Relaxed structures from a DFT study of Be on B's site in Al7BN8 (Cm)

They can include metastable forms and reference structures, such as a clean host or a free molecule. Learned potentials proposed many of the starting structures, and made any amorphous part.

A periodic cell (Al42B5BeN48, charge -1), relaxed in r2SCAN:
96
Lattice="9.7657 0 0.0055 4.8829 -9.1373 0.0027 -0.0177 0 -10.5579" pbc="T T T"
Al 4.881 -9.134 -10.548
N 8.003 -9.134 -10.526
Al 9.883 -9.134 -10.528
Al 5.002 -6.084 -10.532
Al 9.75 -6.091 -10.549
N 12.891 -6.084 -10.53
Al 4.868 -3.039 -10.55
N 8.009 -3.046 -10.531
Al 9.884 -3.048 -10.53
N 5.509 -1.542 -9.651
N 5.485 -7.629 -9.638
Al 7.374 -7.619 -9.648
N 10.392 -7.587 -9.648
Al 12.261 -7.579 -9.642
Al 2.486 -4.599 -9.637
N 10.368 -4.595 -9.626
N 5.485 -4.537 -9.63
Al 7.369 -4.531 -9.632
Al 7.376 -1.551 -9.645
Al 2.494 -1.512 -9.648
N 10.37 -1.503 -9.635
Al 4.934 -7.6 -7.853
N 7.97 -7.58 -7.885
Al 9.839 -7.606 -7.866
N 3.085 -1.544 -7.881
Al 4.955 -1.523 -7.868
Al 9.818 -1.532 -7.85
N 12.78 -7.474 -7.796
N 3.03 -4.721 -7.793
Al 4.946 -4.575 -7.848
Al 9.826 -4.555 -7.845
N 7.911 -4.404 -7.787
N 7.897 -1.65 -7.8
N 5.549 -9.136 -7.018
N 10.407 -9.134 -6.986
Al 12.262 -9.132 -6.968
N 5.537 -6.085 -6.991
Al 7.384 -6.065 -6.99
N 10.59 -6.082 -7.005
B 12.214 -6.093 -7.006
Al 2.5 -3.065 -6.992
N 5.703 -3.045 -7.007
B 7.333 -3.033 -7.005
N 10.42 -3.046 -6.988
Be 2.448 -0.005 -7.007
N 12.751 -6.092 -5.386
N 7.866 -3.039 -5.396
Al 4.996 -9.134 -5.257
Al 4.882 -6.09 -5.275
Al 9.89 -6.092 -5.254
N 3.127 -3.045 -5.253
Al 5.006 -3.04 -5.255
Al 9.764 -3.04 -5.272
N 7.895 -9.135 -5.219
Al 9.756 -9.134 -5.25
N 12.876 -9.135 -5.231
N 8.011 -6.087 -5.25
Al 12.262 -7.64 -4.352
N 5.499 -4.589 -4.355
Al 7.38 -4.592 -4.369
Al 2.497 -4.539 -4.37
N 10.381 -4.542 -4.354
Al 7.379 -1.492 -4.355
N 5.49 -7.584 -4.347
Al 7.38 -7.579 -4.336
N 10.39 -7.625 -4.343
Al 2.497 -1.553 -4.339
N 5.508 -1.506 -4.345
N 10.373 -1.547 -4.345
Al 4.962 -7.622 -2.572
Al 9.841 -7.594 -2.572
Al 4.962 -4.554 -2.579
Al 9.844 -4.576 -2.577
Al 4.96 -1.536 -2.574
Al 9.844 -1.51 -2.571
N 12.81 -7.74 -2.502
N 7.923 -7.463 -2.491
N 7.928 -4.681 -2.524
N 3.046 -4.448 -2.527
N 3.042 -1.668 -2.494
N 7.929 -1.395 -2.508
N 5.553 -9.135 -1.711
Al 7.394 -9.134 -1.698
N 10.591 -9.133 -1.73
B 12.229 -9.13 -1.706
N 5.708 -6.084 -1.731
B 7.349 -6.085 -1.71
N 10.433 -6.083 -1.707
Al 12.273 -6.087 -1.696
B 2.467 -3.044 -1.712
N 5.55 -3.047 -1.708
Al 7.39 -3.043 -1.698
N 10.592 -3.047 -1.728
N 12.765 -9.133 -0.119
N 7.868 -6.071 -0.136
N 2.985 -3.059 -0.137

A periodic cell (Al42B5BeN48, charge +1), relaxed in r2SCAN:
96
Lattice="9.7657 0 0.0055 4.8829 -9.1373 0.0027 -0.0177 0 -10.5579" pbc="T T T"
N 7.988 -3.065 -10.55
N 7.993 -9.135 -10.504
Al 5.003 -6.077 -10.546
N 12.894 -6.049 -10.529
Al 4.837 -3.035 -10.529
Al 4.986 -0.01 -10.514
Al 7.429 -1.468 -9.849
N 5.502 -7.643 -9.672
Al 12.264 -7.554 -9.672
N 10.233 -1.511 -9.722
Al 2.325 -1.433 -9.662
Al 7.393 -7.611 -9.641
N 10.399 -7.6 -9.64
Al 2.459 -4.571 -9.637
N 10.336 -4.604 -9.619
N 5.47 -4.539 -9.612
Al 7.341 -4.531 -9.634
N 5.523 -1.559 -9.641
Al 9.645 -1.61 -7.956
N 7.805 -1.296 -8.025
Al 4.988 -7.62 -7.922
N 8.006 -7.569 -7.859
Al 9.865 -7.618 -7.87
Al 4.894 -4.614 -7.856
N 12.832 -7.37 -7.808
N 2.999 -4.587 -7.791
Al 9.816 -4.614 -7.842
Al 5.878 -1.578 -7.847
N 7.888 -4.463 -7.731
N 2.316 -1.153 -7.701
N 0.828 -0.203 -7.143
Al 12.31 -8.945 -6.973
N 5.539 -6.134 -6.999
N 10.615 -6.101 -6.998
B 12.224 -6.047 -6.973
N 10.267 -3.074 -7.002
N 5.549 -0.002 -6.961
Be 7.591 -8.93 -6.876
Al 7.382 -6.122 -6.95
N 5.775 -3.187 -6.93
Al 2.334 -2.982 -6.945
B 7.252 -3.501 -6.734
N 12.761 -6.076 -5.401
N 7.845 -3.133 -5.368
Al 4.884 -6.116 -5.277
Al 9.746 -3.091 -5.257
N 3.11 -3.018 -5.275
Al 0.205 -0.065 -5.267
N 8.076 -0.003 -5.28
N 7.928 -9.112 -5.185
N 8.021 -6.105 -5.224
Al 9.907 -6.112 -5.242
Al 4.972 -3.058 -5.22
Al 4.904 -0.012 -5.222
N 5.517 -7.618 -4.386
Al 12.295 -7.637 -4.362
N 10.39 -4.564 -4.351
Al 2.499 -4.531 -4.363
N 10.386 -1.598 -4.355
Al 7.39 -1.5 -4.379
Al 7.403 -7.579 -4.289
N 10.424 -7.641 -4.341
Al 7.356 -4.661 -4.29
N 5.476 -4.615 -4.339
Al 2.509 -1.547 -4.314
N 5.522 -1.527 -4.348
Al 4.965 -7.624 -2.601
Al 9.857 -7.599 -2.566
Al 4.944 -4.56 -2.557
Al 9.851 -4.59 -2.575
Al 4.968 -1.538 -2.563
Al 9.839 -1.521 -2.58
N 12.815 -7.718 -2.541
N 7.937 -7.462 -2.467
N 7.931 -4.703 -2.501
N 3.039 -4.426 -2.517
N 3.046 -1.664 -2.486
N 7.925 -1.408 -2.541
N 0.682 0.001 -1.758
Al 7.402 -9.132 -1.691
N 10.583 -9.134 -1.729
B 12.225 -9.092 -1.748
N 5.711 -6.094 -1.74
B 7.356 -6.097 -1.689
N 10.439 -6.09 -1.702
Al 12.276 -6.075 -1.7
N 5.532 -3.051 -1.692
Al 7.371 -3.062 -1.717
N 10.591 -3.053 -1.746
B 2.45 -3.024 -1.712
N 12.76 -9.061 -0.23
Al 4.875 -9.11 -0.063
N 7.867 -6.073 -0.112
N 2.949 -3.007 -0.073
Al 9.766 -6.104 0.006
Al 9.871 -3.085 -0.017

A periodic cell (Al42B5BeN48, atomic moments summing to 0.7 μB), relaxed in r2SCAN:
96
Lattice="9.7657 0 0.0055 4.8829 -9.1373 0.0027 -0.0177 0 -10.5579" pbc="T T T"
Al 4.878 -9.135 -10.552
N 8.001 -9.135 -10.53
Al 9.881 -9.135 -10.532
Al 5.001 -6.083 -10.536
N 12.891 -6.087 -10.532
N 8.007 -3.046 -10.534
Al 9.883 -3.05 -10.534
Al 7.373 -7.62 -9.656
Al 7.374 -1.553 -9.65
Al 2.488 -1.512 -9.661
N 5.499 -1.545 -9.651
N 5.482 -7.63 -9.642
N 10.383 -7.589 -9.648
Al 12.257 -7.579 -9.647
Al 2.484 -4.602 -9.642
N 10.365 -4.595 -9.628
N 5.483 -4.538 -9.631
Al 7.367 -4.53 -9.639
N 10.364 -1.503 -9.638
Al 4.936 -7.597 -7.862
N 7.959 -7.593 -7.879
Al 9.844 -7.603 -7.867
Al 4.948 -4.575 -7.853
Al 9.828 -4.557 -7.85
N 3.075 -1.544 -7.886
Al 4.959 -1.526 -7.869
Al 9.818 -1.536 -7.858
N 12.773 -7.48 -7.798
N 3.026 -4.727 -7.792
N 7.907 -4.406 -7.791
N 7.887 -1.653 -7.799
N 5.535 -9.136 -7.018
Be 7.372 -9.124 -6.996
N 10.399 -9.135 -6.988
Al 12.262 -9.132 -6.969
N 5.534 -6.088 -6.995
Al 7.386 -6.06 -6.988
N 10.587 -6.085 -7.004
B 12.22 -6.085 -6.998
Al 2.501 -3.068 -6.989
N 5.702 -3.049 -7.007
B 7.336 -3.038 -7.004
N 10.415 -3.048 -6.992
N 12.748 -6.092 -5.394
N 7.863 -3.038 -5.397
Al 4.885 -6.091 -5.274
N 8.008 -6.086 -5.251
Al 9.888 -6.09 -5.252
N 3.124 -3.045 -5.253
Al 5.004 -3.044 -5.254
Al 9.767 -3.042 -5.271
Al 4.996 -9.136 -5.249
N 7.886 -9.135 -5.237
Al 9.76 -9.134 -5.246
N 12.873 -9.134 -5.233
Al 12.263 -7.637 -4.351
N 5.498 -4.59 -4.358
Al 7.38 -4.592 -4.364
Al 2.498 -4.538 -4.367
N 10.381 -4.543 -4.355
Al 7.38 -1.492 -4.353
N 5.491 -7.586 -4.349
Al 7.383 -7.575 -4.334
N 10.386 -7.626 -4.346
Al 2.498 -1.555 -4.337
N 5.503 -1.508 -4.349
N 10.371 -1.548 -4.345
Al 4.962 -7.622 -2.571
Al 9.842 -7.596 -2.57
Al 4.961 -4.556 -2.58
Al 9.844 -4.577 -2.577
Al 4.959 -1.537 -2.573
Al 9.844 -1.512 -2.568
N 12.808 -7.74 -2.507
N 7.923 -7.464 -2.494
N 7.927 -4.683 -2.524
N 3.044 -4.448 -2.527
N 3.039 -1.668 -2.497
N 7.925 -1.391 -2.51
N 5.551 -9.136 -1.713
Al 7.393 -9.134 -1.7
N 10.591 -9.135 -1.733
B 12.228 -9.134 -1.714
N 5.709 -6.085 -1.734
B 7.348 -6.082 -1.711
N 10.432 -6.085 -1.71
Al 12.272 -6.087 -1.697
B 2.465 -3.048 -1.714
N 5.548 -3.048 -1.712
Al 7.389 -3.044 -1.7
N 10.591 -3.049 -1.731
N 12.758 -9.135 -0.119
N 7.866 -6.072 -0.136
N 2.983 -3.062 -0.139
Al 9.767 -6.089 0.004
Al 4.884 -3.044 0.002

A periodic cell (Al105B14BeN120, charge -1), relaxed in r2SCAN:
240
Lattice="9.7746 -9.1373 5.2844 -9.7746 -9.1373 -5.2844 4.8652 -9.1373 -10.5552" pbc="T T T"
Al -4.903 -18.274 -15.832
N -1.813 -19.829 -13.168
Al 0.052 -19.806 -13.153
N -1.813 -16.718 -13.169
Al 0.052 -16.744 -13.154
Al 0.05 -22.855 -13.134
Al -4.843 -16.74 -13.138
Al 0.049 -13.695 -13.134
N 0.819 -21.328 -12.291
Be -2.445 -18.278 -12.286
N 0.618 -18.275 -12.274
N -4.244 -15.221 -12.277
Al -2.396 -15.206 -12.275
N 0.819 -15.221 -12.291
N 2.972 -21.321 -10.677
N 2.972 -15.228 -10.677
N -1.918 -12.181 -10.678
Al -4.899 -15.233 -10.562
Al -0.019 -12.186 -10.558
N 3.12 -24.362 -10.538
Al 0.11 -21.316 -10.539
N -1.887 -18.275 -10.508
Al -0.032 -18.275 -10.535
N 3.118 -18.274 -10.537
N -1.766 -15.229 -10.535
Al 0.11 -15.234 -10.539
N 3.12 -12.188 -10.538
N 5.481 -25.907 -9.639
Al 2.48 -22.872 -9.646
N 5.486 -22.816 -9.635
N 0.614 -19.78 -9.632
Al 2.484 -19.767 -9.645
N 5.483 -19.821 -9.634
N 0.614 -16.77 -9.631
Al 2.484 -16.782 -9.645
N -4.29 -16.723 -9.632
Al -2.401 -16.722 -9.622
N 5.483 -16.728 -9.634
N -4.282 -13.732 -9.64
Al -2.4 -13.741 -9.647
N 0.599 -13.683 -9.639
Al 2.48 -13.677 -9.647
N 5.486 -13.733 -9.635
N 0.599 -10.687 -9.641
Al 2.481 -10.697 -9.647
N 5.481 -10.642 -9.639
Al 4.946 -22.853 -7.856
Al 0.062 -19.812 -7.859
Al 4.947 -19.785 -7.854
Al 9.83 -19.809 -7.852
Al 4.947 -16.764 -7.854
Al 0.061 -16.738 -7.859
Al 9.83 -16.741 -7.852
Al -4.818 -13.697 -7.862
Al 0.063 -13.721 -7.86
Al 4.945 -13.696 -7.856
Al -4.817 -10.671 -7.86
Al 4.931 -10.672 -7.854
Al 0.071 -10.648 -7.859
N 3.027 -22.962 -7.804
N 7.908 -22.679 -7.789
N 7.914 -19.914 -7.797
N 3.031 -19.67 -7.798
N 3.031 -16.879 -7.798
N -1.856 -16.607 -7.774
N 7.914 -16.635 -7.798
N 7.908 -13.869 -7.79
N -1.853 -13.83 -7.8
N 3.027 -13.587 -7.804
N -6.734 -10.785 -7.808
N 3.008 -10.806 -7.804
N -1.849 -10.535 -7.803
N 3.008 -7.469 -7.804
N 0.652 -21.32 -6.991
Al 2.493 -21.319 -6.982
N 5.695 -21.316 -7.013
B 7.331 -21.318 -7.001
N 10.419 -21.32 -6.99
N 0.812 -18.275 -7.015
B 2.445 -18.275 -6.999
N 5.534 -18.274 -6.989
Al 7.375 -18.275 -6.977
N 10.583 -18.275 -7.011
N -4.07 -15.228 -7.013
B -2.434 -15.234 -6.993
N 0.652 -15.23 -6.991
Al 2.493 -15.231 -6.982
N 5.696 -15.233 -7.013
B 7.332 -15.231 -7.001
N 10.419 -15.23 -6.99
B -7.317 -12.191 -7.004
N -4.23 -12.185 -6.999
Al -2.389 -12.183 -6.985
N 0.808 -12.187 -7.017
B 2.44 -12.18 -7.005
N 5.531 -12.19 -6.993
Al 7.378 -12.206 -6.991
N -4.066 -9.137 -7.02
B -2.433 -9.137 -7
N 0.664 -9.138 -6.998
Al 2.516 -9.137 -6.98
N 5.536 -9.138 -7.019
N 2.975 -18.274 -5.399
N 12.741 -18.275 -5.392
N -1.909 -15.226 -5.39
N 7.857 -15.231 -5.394
N -6.793 -12.195 -5.433
N 2.971 -12.182 -5.402
N -1.895 -9.137 -5.408
N 2.971 -6.091 -5.401
N 3.132 -21.319 -5.256
Al 5.01 -21.321 -5.254
Al 0.125 -18.275 -5.257
Al 4.875 -18.274 -5.273
N 8.014 -18.275 -5.251
Al 9.891 -18.275 -5.253
Al -0.01 -15.229 -5.276
N 3.132 -15.23 -5.256
Al 5.01 -15.227 -5.255
Al 9.755 -15.227 -5.274
Al -4.893 -12.179 -5.283
N -1.751 -12.185 -5.259
Al 0.125 -12.186 -5.259
Al 4.875 -12.178 -5.278
N 8.008 -12.183 -5.251
N -6.636 -9.137 -5.259
Al -4.757 -9.138 -5.259
Al 0.002 -9.137 -5.282
Al 4.992 -9.137 -5.258
Al 0.125 -6.089 -5.258
N 3.107 -9.137 -5.238
N 0.611 -19.822 -4.357
Al 2.493 -19.829 -4.365
N 5.494 -19.771 -4.355
Al 7.376 -19.766 -4.362
Al -2.39 -16.784 -4.365
N 5.495 -16.777 -4.355
Al 7.377 -16.783 -4.361
N 0.611 -16.727 -4.358
Al 2.493 -16.719 -4.364
N 10.374 -16.725 -4.357
Al 12.256 -16.715 -4.362
N -4.278 -13.678 -4.358
Al -2.395 -13.67 -4.365
N 0.612 -13.733 -4.359
Al 2.494 -13.736 -4.37
N 5.493 -13.679 -4.356
Al 7.374 -13.671 -4.363
N 10.374 -13.73 -4.355
Al -7.27 -10.651 -4.379
N -4.253 -10.686 -4.376
Al -2.383 -10.689 -4.373
N 0.605 -10.638 -4.356
Al 2.487 -10.63 -4.361
Al -7.269 -7.623 -4.379
N -4.253 -7.59 -4.376
Al -2.383 -7.585 -4.374
N 0.605 -7.636 -4.356
Al 2.487 -7.644 -4.361
N 0.612 -4.542 -4.359
Al 2.494 -4.538 -4.37
N 5.484 -10.688 -4.348
Al 7.374 -10.69 -4.337
Al 0.077 -16.763 -2.577
Al 9.846 -16.765 -2.574
Al 4.958 -16.74 -2.576
Al 0.074 -13.693 -2.582
Al 4.957 -13.714 -2.578
Al 9.837 -13.692 -2.576
Al 0.067 -10.671 -2.578
Al 4.953 -10.647 -2.575
Al 0.067 -7.604 -2.578
Al 4.953 -7.626 -2.575
Al 0.074 -4.581 -2.582
N -1.841 -16.877 -2.522
N 7.925 -16.877 -2.518
N 3.041 -16.627 -2.524
N 3.039 -13.824 -2.528
N -1.842 -13.582 -2.525
N 7.922 -13.582 -2.516
N -1.847 -10.782 -2.522
N 7.919 -10.805 -2.49
N 3.035 -10.534 -2.515
N 3.035 -7.74 -2.515
N -1.847 -7.492 -2.522
N -1.842 -4.693 -2.525
N 3.04 -4.45 -2.528
N 0.663 -18.275 -1.714
Al 2.505 -18.274 -1.699
Al -2.38 -15.228 -1.708
N 0.823 -15.225 -1.74
B 2.458 -15.22 -1.719
N 5.545 -15.226 -1.715
Al 7.386 -15.229 -1.701
N 10.583 -15.225 -1.732
B 12.215 -15.231 -1.721
B -2.43 -12.186 -1.718
N 0.661 -12.182 -1.716
Al 2.502 -12.182 -1.702
N 5.705 -12.183 -1.728
B 7.34 -12.178 -1.709
Al -2.403 -9.137 -1.705
N 0.822 -9.137 -1.735
B 2.453 -9.137 -1.717
N 5.544 -9.137 -1.709
Al 7.386 -9.137 -1.699
B -2.43 -6.089 -1.718
N 0.661 -6.092 -1.716
Al 2.502 -6.092 -1.702
Al -2.38 -3.047 -1.708
N 0.823 -3.049 -1.74
N 2.982 -15.216 -0.149
N 7.865 -12.186 -0.106
N 2.983 -9.137 -0.118
Al 0.133 -15.227 0.02
Al 4.881 -15.233 0.002
N 8.023 -15.226 0.025
Al 0.003 -12.183 0.001
N 3.138 -12.181 0.025
Al 5.015 -12.184 0.027
Al 9.764 -12.183 0.008
Al 0.129 -9.137 0.02
Al 4.883 -9.137 0.006
N 8.022 -9.137 0.03
Al 0.002 -6.091 0.001
N 3.138 -6.093 0.025
Al 5.015 -6.09 0.027
Al 0.133 -3.048 0.02
Al 2.503 -13.674 0.915
N 5.496 -13.734 0.926
Al 7.379 -13.741 0.919
Al 2.5 -10.691 0.914
N 5.503 -10.635 0.926
Al 7.385 -10.628 0.919
Al 2.5 -7.583 0.914
N 5.503 -7.64 0.925
Al 2.503 -4.6 0.915
Al 9.851 -10.649 2.707
N 7.934 -10.535 2.763
B 7.35 -9.137 3.567

A periodic cell (Al42B5BeN48, charge -1), relaxed in HSE06:
96
Lattice="9.7657 0 0.0055 4.8829 -9.1373 0.0027 -0.0177 0 -10.5579" pbc="T T T"
Al 4.879 -9.133 -10.55
N 8.007 -9.133 -10.527
Al 9.887 -9.134 -10.529
Al 5.007 -6.084 -10.533
N 12.896 -6.086 -10.531
N 8.013 -3.043 -10.535
Al 9.89 -3.043 -10.53
N 5.482 -7.63 -9.635
Al 7.374 -7.619 -9.646
N 10.387 -7.586 -9.649
Al 12.257 -7.577 -9.643
Al 2.486 -4.602 -9.639
N 10.366 -4.593 -9.628
N 5.485 -4.536 -9.629
Al 7.37 -4.527 -9.638
Al 7.373 -1.553 -9.644
Al 2.49 -1.509 -9.649
N 5.502 -1.545 -9.65
N 10.364 -1.498 -9.631
N 7.967 -7.584 -7.882
Al 9.835 -7.603 -7.866
N 3.083 -1.541 -7.882
Al 4.953 -1.528 -7.865
Al 4.93 -7.602 -7.848
N 12.772 -7.472 -7.793
N 3.027 -4.728 -7.792
Al 4.945 -4.578 -7.848
Al 9.83 -4.552 -7.846
N 7.911 -4.405 -7.79
N 7.889 -1.661 -7.795
Al 9.811 -1.526 -7.846
N 5.55 -9.132 -7.017
N 10.402 -9.132 -6.986
Al 12.26 -9.136 -6.968
N 5.538 -6.085 -6.99
Al 7.385 -6.068 -6.99
N 10.594 -6.081 -7.006
B 12.215 -6.093 -7.007
Al 2.505 -3.063 -6.994
N 5.711 -3.05 -7.008
B 7.336 -3.043 -7.004
N 10.423 -3.042 -6.99
Be 2.45 -0.004 -7.005
N 12.748 -6.091 -5.391
N 7.867 -3.04 -5.397
Al 4.998 -9.134 -5.259
Al 4.88 -6.093 -5.275
N 8.016 -6.088 -5.25
Al 9.895 -6.09 -5.253
N 3.132 -3.044 -5.252
Al 5.012 -3.04 -5.257
Al 9.766 -3.037 -5.275
N 7.896 -9.135 -5.224
Al 9.754 -9.134 -5.246
N 12.877 -9.133 -5.231
Al 12.262 -7.64 -4.352
N 5.497 -4.59 -4.356
Al 7.38 -4.596 -4.369
Al 2.498 -4.536 -4.37
N 10.38 -4.538 -4.353
Al 7.38 -1.49 -4.356
N 5.49 -7.584 -4.345
Al 7.382 -7.582 -4.337
N 10.389 -7.623 -4.341
Al 2.499 -1.55 -4.339
N 5.508 -1.506 -4.343
N 10.372 -1.546 -4.342
Al 4.961 -7.621 -2.572
Al 9.842 -7.595 -2.57
Al 4.962 -4.556 -2.58
Al 9.844 -4.574 -2.577
Al 4.959 -1.535 -2.573
Al 9.844 -1.508 -2.568
N 12.807 -7.744 -2.5
N 7.923 -7.459 -2.488
N 7.926 -4.687 -2.522
N 3.044 -4.445 -2.523
N 3.039 -1.673 -2.49
N 7.926 -1.389 -2.505
N 5.553 -9.133 -1.712
Al 7.393 -9.134 -1.695
N 10.596 -9.133 -1.731
B 12.231 -9.131 -1.706
N 5.713 -6.084 -1.732
B 7.351 -6.086 -1.71
N 10.433 -6.082 -1.709
Al 12.273 -6.088 -1.695
B 2.468 -3.044 -1.711
N 5.551 -3.047 -1.712
Al 7.39 -3.044 -1.7
N 10.597 -3.045 -1.729
N 12.761 -9.135 -0.12
N 7.866 -6.071 -0.141
N 2.984 -3.059 -0.141
Al 9.767 -6.09 0.006
Al 4.885 -3.042 0.002

A periodic cell (Al42B5BeN48, net moment 1 μB), relaxed in HSE06:
96
Lattice="9.7657 0 0.0055 4.8829 -9.1373 0.0027 -0.0177 0 -10.5579" pbc="T T T"
Al -0.008 -0.004 -10.556
Al 9.893 -9.135 -10.535
Al 5.004 -6.079 -10.539
N 12.901 -6.083 -10.535
N 8.012 -3.037 -10.537
Al 9.889 -3.044 -10.53
N 3.126 0 -10.524
Al 7.348 -7.599 -9.757
N 10.412 -7.582 -9.67
Al 12.282 -7.581 -9.657
N 5.483 -7.632 -9.633
Al 2.485 -4.606 -9.642
N 10.367 -4.593 -9.626
N 5.489 -4.538 -9.629
Al 7.371 -4.517 -9.647
Al 7.363 -1.551 -9.65
Al 2.483 -1.51 -9.639
N 5.488 -1.544 -9.643
N 10.364 -1.499 -9.627
N 8.097 -7.273 -8.057
Al 9.963 -7.57 -7.881
Al 4.949 -4.578 -7.853
Al 4.95 -1.527 -7.862
Al 9.794 -1.544 -7.855
Al 4.938 -7.612 -7.845
N 12.781 -7.484 -7.794
N 3.038 -4.739 -7.793
Al 9.832 -4.546 -7.849
N 7.914 -4.358 -7.796
N 7.88 -1.644 -7.795
N 3.064 -1.547 -7.842
N 10.382 -9.122 -6.994
Al 12.249 -9.133 -6.966
N 5.54 -6.092 -6.99
N 10.618 -6.059 -6.994
B 12.233 -6.082 -6.992
Al 7.364 -5.947 -6.956
Al 2.498 -3.112 -6.979
N 5.704 -3.045 -7.004
B 7.324 -3.013 -7.001
N 10.42 -3.043 -6.984
N 0.696 -0.018 -7.005
Be 2.339 -0.377 -6.798
N 12.749 -6.096 -5.39
N 7.859 -3.039 -5.397
Al 4.879 -6.095 -5.268
N 8.015 -6.094 -5.252
Al 9.758 -3.043 -5.268
Al 4.869 -0.006 -5.252
Al 9.898 -6.09 -5.248
N 3.127 -3.056 -5.245
Al 5.008 -3.048 -5.249
Al 0.092 -0.001 -5.238
N 2.996 -0.034 -5.247
N 7.984 -0.001 -5.237
Al 12.255 -7.645 -4.35
N 5.5 -4.596 -4.354
Al 7.381 -4.594 -4.36
Al 2.497 -4.546 -4.357
N 10.38 -4.542 -4.351
Al 7.373 -1.494 -4.351
N 5.488 -7.59 -4.349
Al 7.373 -7.591 -4.345
N 10.377 -7.634 -4.349
Al 2.493 -1.585 -4.302
N 10.37 -1.552 -4.339
N 5.5 -1.509 -4.347
Al 4.961 -7.625 -2.572
Al 9.841 -7.597 -2.572
Al 4.96 -4.556 -2.578
Al 9.847 -4.575 -2.575
Al 4.965 -1.54 -2.571
Al 9.838 -1.512 -2.563
N 12.807 -7.747 -2.504
N 7.921 -7.468 -2.501
N 7.927 -4.688 -2.525
N 3.044 -4.443 -2.514
N 3.045 -1.676 -2.478
N 7.923 -1.387 -2.506
N 5.554 -9.136 -1.709
N 10.594 -9.135 -1.735
B 12.227 -9.134 -1.715
N 5.714 -6.087 -1.737
B 7.347 -6.077 -1.736
N 10.435 -6.085 -1.715
Al 12.273 -6.091 -1.698
N 5.551 -3.05 -1.709
B 2.465 -3.049 -1.701
Al 7.389 -3.042 -1.7
N 10.596 -3.046 -1.725
Al 2.51 -0.004 -1.701
N 7.875 -6.051 -0.168
N 2.982 -3.057 -0.127
N 7.878 -0.002 -0.126
Al 9.777 -6.083 -0.004
Al 4.883 -3.044 0.003

A periodic cell (Al42B5BeN48, charge +1), relaxed in HSE06:
96
Lattice="9.7657 0 0.0055 4.8829 -9.1373 0.0027 -0.0177 0 -10.5579" pbc="T T T"
N 7.987 -3.067 -10.55
Al 5.004 -6.079 -10.545
N 12.893 -6.052 -10.53
Al 4.835 -3.036 -10.53
N 3.113 -0.002 -10.505
Al 4.993 -0.012 -10.515
Al 7.428 -1.465 -9.859
N 5.502 -7.645 -9.67
Al 12.264 -7.555 -9.67
N 10.23 -1.511 -9.725
Al 2.32 -1.433 -9.664
Al 7.395 -7.614 -9.642
N 10.398 -7.599 -9.643
Al 2.457 -4.574 -9.637
N 10.331 -4.604 -9.618
N 5.466 -4.54 -9.611
Al 7.338 -4.528 -9.63
N 5.523 -1.562 -9.64
Al 9.64 -1.614 -7.96
N 7.805 -1.279 -8.033
Al 4.989 -7.623 -7.919
N 8.011 -7.567 -7.856
Al 9.876 -7.621 -7.869
Al 4.894 -4.619 -7.854
N 12.837 -7.357 -7.806
N 2.995 -4.586 -7.787
Al 9.816 -4.619 -7.839
Al 5.884 -1.585 -7.846
N 7.886 -4.458 -7.721
N 2.293 -1.133 -7.695
N 0.834 -0.215 -7.148
Al 12.307 -8.93 -6.971
N 5.541 -6.138 -6.998
N 10.621 -6.102 -6.994
B 12.226 -6.043 -6.975
N 10.265 -3.076 -7.003
N 5.55 -0.009 -6.963
Be 7.585 -8.921 -6.873
Al 7.382 -6.122 -6.942
N 5.778 -3.195 -6.925
Al 2.329 -2.978 -6.946
B 7.25 -3.505 -6.732
N 12.757 -6.074 -5.407
N 7.842 -3.139 -5.374
Al 4.882 -6.115 -5.279
Al 9.743 -3.095 -5.258
N 3.108 -3.017 -5.28
Al 0.206 -0.065 -5.27
N 8.079 -0.006 -5.282
N 7.926 -9.109 -5.186
N 8.024 -6.104 -5.22
Al 9.911 -6.114 -5.24
Al 4.972 -3.06 -5.216
Al 4.905 -0.011 -5.225
N 5.517 -7.62 -4.389
Al 12.295 -7.64 -4.366
N 10.392 -4.566 -4.35
Al 2.502 -4.528 -4.362
N 10.383 -1.598 -4.359
Al 7.387 -1.499 -4.382
Al 7.404 -7.576 -4.285
N 10.425 -7.644 -4.34
Al 7.354 -4.665 -4.286
N 5.474 -4.617 -4.338
Al 2.51 -1.548 -4.315
N 5.52 -1.528 -4.347
Al 4.971 -7.625 -2.602
Al 9.859 -7.599 -2.564
Al 4.945 -4.561 -2.554
Al 9.854 -4.592 -2.574
Al 4.969 -1.539 -2.562
Al 9.841 -1.522 -2.581
N 12.818 -7.722 -2.542
N 7.937 -7.455 -2.459
N 7.931 -4.708 -2.494
N 3.038 -4.418 -2.512
N 3.044 -1.669 -2.482
N 7.924 -1.404 -2.542
B 12.227 -9.088 -1.754
N 0.686 0 -1.76
Al 7.405 -9.131 -1.69
N 10.59 -9.135 -1.73
N 5.715 -6.096 -1.737
B 7.355 -6.095 -1.688
N 10.441 -6.09 -1.7
Al 12.277 -6.075 -1.701
N 5.534 -3.052 -1.69
Al 7.372 -3.06 -1.718
N 10.596 -3.053 -1.747
B 2.451 -3.024 -1.715
N 12.759 -9.057 -0.242
Al 4.874 -9.108 -0.067
N 7.862 -6.071 -0.115
N 2.945 -3.007 -0.075
Al 9.763 -6.103 0.006
Al 9.872 -3.087 -0.02
